Relaxed surfaces of Sr3SiO5 (P4/ncc)

Miller indices refer to the conventional cell with roughly a = 7.0 Å, c = 10.8 Å. A slab's termination, or an adsorbate's site, needn't be the most stable one. Unless it was free, the lattice is the bulk crystal's, which may come from another functional.

A (211) slab (80 O, 16 Si and 48 Sr atoms), relaxed in r2SCAN with the first 60 atoms held:
144
Lattice="12.8361 0 0 -5.3007 13.6026 0 0 0 27.7944" pbc="T T F"
Sr 0.862 7.522 11.63
O -4.057 12.158 11.632
Sr 3.672 0.633 11.682
Si 10.01 0.677 11.656
Si 7.36 7.478 11.656
Sr 8.917 4.605 11.84
O -1.178 5.878 11.814
Sr 6.266 11.406 11.84
O 9.545 2.197 12.037
Sr 2.036 3.987 12.207
Sr -0.615 10.788 12.207
O 2.94 6.371 12.314
O 0.828 12.874 12.492
Sr 7.033 1.656 12.599
Sr 4.383 8.457 12.599
O -0.477 3.446 12.769
Sr 0.152 1.038 12.966
Sr -2.499 7.839 12.966
O 4.946 13.367 12.992
Sr 5.397 5.01 13.124
Si -0.942 4.966 13.15
O 7.825 7.087 13.174
Sr 2.905 11.723 13.176
Si -3.592 11.767 13.15
O -3.356 10.158 13.314
O -2.159 12.452 13.537
O 4.797 1.92 13.677
O -0.262 8.66 13.713
O 7.474 3.859 13.809
O 10.461 4.979 13.936
O 2.375 9.242 13.858
O 5.362 10.362 13.986
O 0.262 5.561 14.082
O 8.039 12.302 14.118
O 2.159 1.77 14.258
O 3.356 4.064 14.481
Si 3.592 2.454 14.644
Sr 9.931 2.498 14.618
O 5.011 7.134 14.621
Si 0.942 9.256 14.644
Sr 7.439 9.212 14.67
O 7.89 0.854 14.802
Sr 2.499 6.382 14.828
Sr -0.152 13.184 14.828
O 0.477 10.776 15.026
Sr 8.454 5.765 15.195
Sr 5.803 12.566 15.195
O 12.008 1.347 15.303
O -2.94 7.851 15.48
Sr 0.615 3.433 15.587
Sr -2.036 10.235 15.587
O 3.291 12.025 15.757
Sr 6.57 2.816 15.955
O 1.178 8.344 15.98
Sr 3.919 9.617 15.955
Si 5.476 6.744 16.139
Si 2.826 13.545 16.139
Sr -3.672 13.589 16.112
O 4.057 2.064 16.162
Sr -0.862 6.7 16.165
O 2.219 5.091 8.028
O -0.301 11.938 8.098
O 5.617 7.033 8.339
O -0.506 4.713 8.388
O 5.895 3.455 8.633
O -2.947 11.378 8.577
O 3.057 0.321 8.682
Sr 2.743 2.768 8.795
Si 0.856 5.506 8.79
Sr -0.038 9.558 8.778
O 2.916 10.85 8.767
Si -1.685 12.382 8.815
O 0.463 7.118 8.94
Sr 7.146 5.597 9.018
Sr 4.678 12.429 9.028
Sr 5.597 9.097 9.112
Sr 8.261 2.399 9.345
O 6.647 11.373 9.365
O 9.53 4.259 9.549
Sr -1.948 6.437 9.524
Sr -4.506 13.241 9.508
Sr 3.758 6.167 9.707
Sr 1.128 12.739 10.006
Si 5.571 3.068 10.167
O 3.367 8.531 10.161
Si 2.879 10.07 10.191
Sr -0.791 3.255 10.284
O 1.156 5.006 10.346
Sr -3.657 9.958 10.306
O 5.731 1.459 10.4
O -1.267 12.211 10.431
O 8.622 7.13 10.648
O 8.753 0.201 10.659
O 11.36 0.59 10.725
O 4.134 3.608 10.715
O -1.514 8.858 10.656
O 1.392 1.848 10.778
O 1.362 10.177 10.798
O 6.835 3.698 11.006
O 3.996 10.834 11.131
O 6.033 6.61 11.285
O 6.97 9.059 11.483
O 5.866 5.162 16.312
O 6.804 7.611 16.51
O 8.84 3.388 16.663
O 6.001 10.523 16.789
O -1.362 4.044 16.996
O -1.392 12.373 17.016
O 6.777 0.029 17.069
O 9.383 0.418 17.136
O 1.514 5.363 17.138
O 4.215 7.092 17.146
O -4.134 10.613 17.08
O 1.267 2.011 17.363
O -1.156 9.216 17.449
O 7.105 12.762 17.395
Sr 3.657 4.264 17.488
Sr 0.791 10.967 17.511
Si 9.958 4.152 17.603
O 9.47 5.69 17.633
Si 7.265 11.153 17.628
Sr 11.709 1.482 17.788
Sr 9.078 8.054 18.087
O 3.306 9.963 18.245
Sr 4.506 0.981 18.286
Sr 1.948 7.785 18.271
O 6.19 2.848 18.429
Sr 4.575 11.823 18.45
Sr 7.239 5.125 18.682
Sr 8.158 1.792 18.767
Sr 5.69 8.625 18.777
O -0.463 7.104 18.855
Si 1.685 1.84 18.979
O 9.92 3.371 19.027
Sr 0.038 4.663 19.017
Si -0.856 8.716 19.004
Sr -2.743 11.454 18.999
O 2.244 0.298 19.112
O 2.947 2.843 19.218
O 6.941 10.767 19.161
O 0.506 9.509 19.406
O 7.219 7.189 19.456
O 0.301 2.284 19.696
O -2.219 9.131 19.766
